Relaxed structures: bilayer CrTe2

The layers stand free in vacuum.

One layer alone (CrTe2), relaxed in r2SCAN+rVV10:
3
Lattice="3.7912 0 0 -1.8956 3.2832 0 0 0 25.92" pbc="T T F"
Te 0 2.189 14.411
Cr 0 0 16.038
Te 1.896 1.094 17.666
